Relaxed point defects in AgPd6Ca (P63/mmc)

Each is one defect in a periodic cell, named by the atoms that it adds and removes. Nearby atoms may have rearranged, and its site needn't be the most stable one. Unless it was free, the lattice is the bulk crystal's, which may come from another functional.

One interstitial C atom (Ag2CCa2Pd12), relaxed in r2SCAN with the lattice free:
17
Lattice="2.8673 4.9663 0 2.8673 -4.9663 0 0 0 -9.3619" pbc="T T T"
Pd 4.236 -2.458 -9.268
Ag 5.65 0.037 -9.272
Pd 2.783 0.059 -9.268
Pd 4.198 2.509 -9.268
Pd 1.354 0.867 -6.96
Pd 4.213 0.867 -6.96
Pd 2.783 3.343 -6.96
Ca 2.783 -1.619 -6.898
Ag 5.65 0.037 -4.655
Pd 4.228 -2.453 -4.64
Pd 2.783 0.049 -4.64
Pd 4.206 2.513 -4.64
Pd 2.783 -3.27 -2.309
Pd 1.353 -0.793 -2.309
Pd 4.213 -0.793 -2.309
Ca 2.783 1.692 -2.34
C 2.783 -1.619 -1.085
